Relaxed structures: ScAgSn2

In ScAgSn2, every Sc atom was replaced by Mg or Hf. Each began in the structure of ScAgSn2, and the atoms and the lattice relaxed within its symmetry.

ScAgSn2 (P4/mmm), relaxed in PBEsol (our DFT code):
{"group": "P4/mmm", "cell": {"a": 4.494, "c": 4.134}, "sites": [["Ag", "1c", 0.5, 0.5, 0], ["Sc", "1a", 0, 0, 0], ["Sn", "2e", 0, 0.5, 0.5]]}

ScAgSn2 (P4/mmm), relaxed in rMS-RPBEl (VASP):
{"group": "P4/mmm", "cell": {"a": 4.528, "c": 4.21}, "sites": [["Ag", "1c", 0.5, 0.5, 0], ["Sc", "1a", 0, 0, 0], ["Sn", "2e", 0, 0.5, 0.5]]}

ScAgSn2 (P4/mmm), relaxed in LDA (SIESTA):
{"group": "P4/mmm", "cell": {"a": 4.452, "c": 4.093}, "sites": [["Ag", "1c", 0.5, 0.5, 0], ["Sc", "1a", 0, 0, 0], ["Sn", "2e", 0, 0.5, 0.5]]}

MgAgSn2 (P4/mmm), unstable to distortion according to a learned potential, relaxed in PBEsol (our DFT code):
{"group": "P4/mmm", "cell": {"a": 4.56, "c": 4.223}, "sites": [["Ag", "1c", 0.5, 0.5, 0], ["Mg", "1a", 0, 0, 0], ["Sn", "2e", 0, 0.5, 0.5]]}

MgAgSn2 (P4/mmm), unstable to distortion according to a learned potential, relaxed in rMS-RPBEl (VASP):
{"group": "P4/mmm", "cell": {"a": 4.58, "c": 4.296}, "sites": [["Ag", "1c", 0.5, 0.5, 0], ["Mg", "1a", 0, 0, 0], ["Sn", "2e", 0, 0.5, 0.5]]}

MgAgSn2 (P4/mmm), unstable to distortion according to a learned potential, relaxed in LDA (SIESTA):
{"group": "P4/mmm", "cell": {"a": 4.5, "c": 4.208}, "sites": [["Ag", "1c", 0.5, 0.5, 0], ["Mg", "1a", 0, 0, 0], ["Sn", "2e", 0, 0.5, 0.5]]}

HfAgSn2 (P4/mmm), relaxed in PBEsol (our DFT code):
{"group": "P4/mmm", "cell": {"a": 4.545, "c": 4.002}, "sites": [["Ag", "1c", 0.5, 0.5, 0], ["Hf", "1a", 0, 0, 0], ["Sn", "2e", 0, 0.5, 0.5]]}

HfAgSn2 (P4/mmm), relaxed in rMS-RPBEl (VASP):
{"group": "P4/mmm", "cell": {"a": 4.559, "c": 4.039}, "sites": [["Ag", "1c", 0.5, 0.5, 0], ["Hf", "1a", 0, 0, 0], ["Sn", "2e", 0, 0.5, 0.5]]}

HfAgSn2 (P4/mmm), relaxed in LDA (SIESTA):
{"group": "P4/mmm", "cell": {"a": 4.5, "c": 3.973}, "sites": [["Ag", "1c", 0.5, 0.5, 0], ["Hf", "1a", 0, 0, 0], ["Sn", "2e", 0, 0.5, 0.5]]}
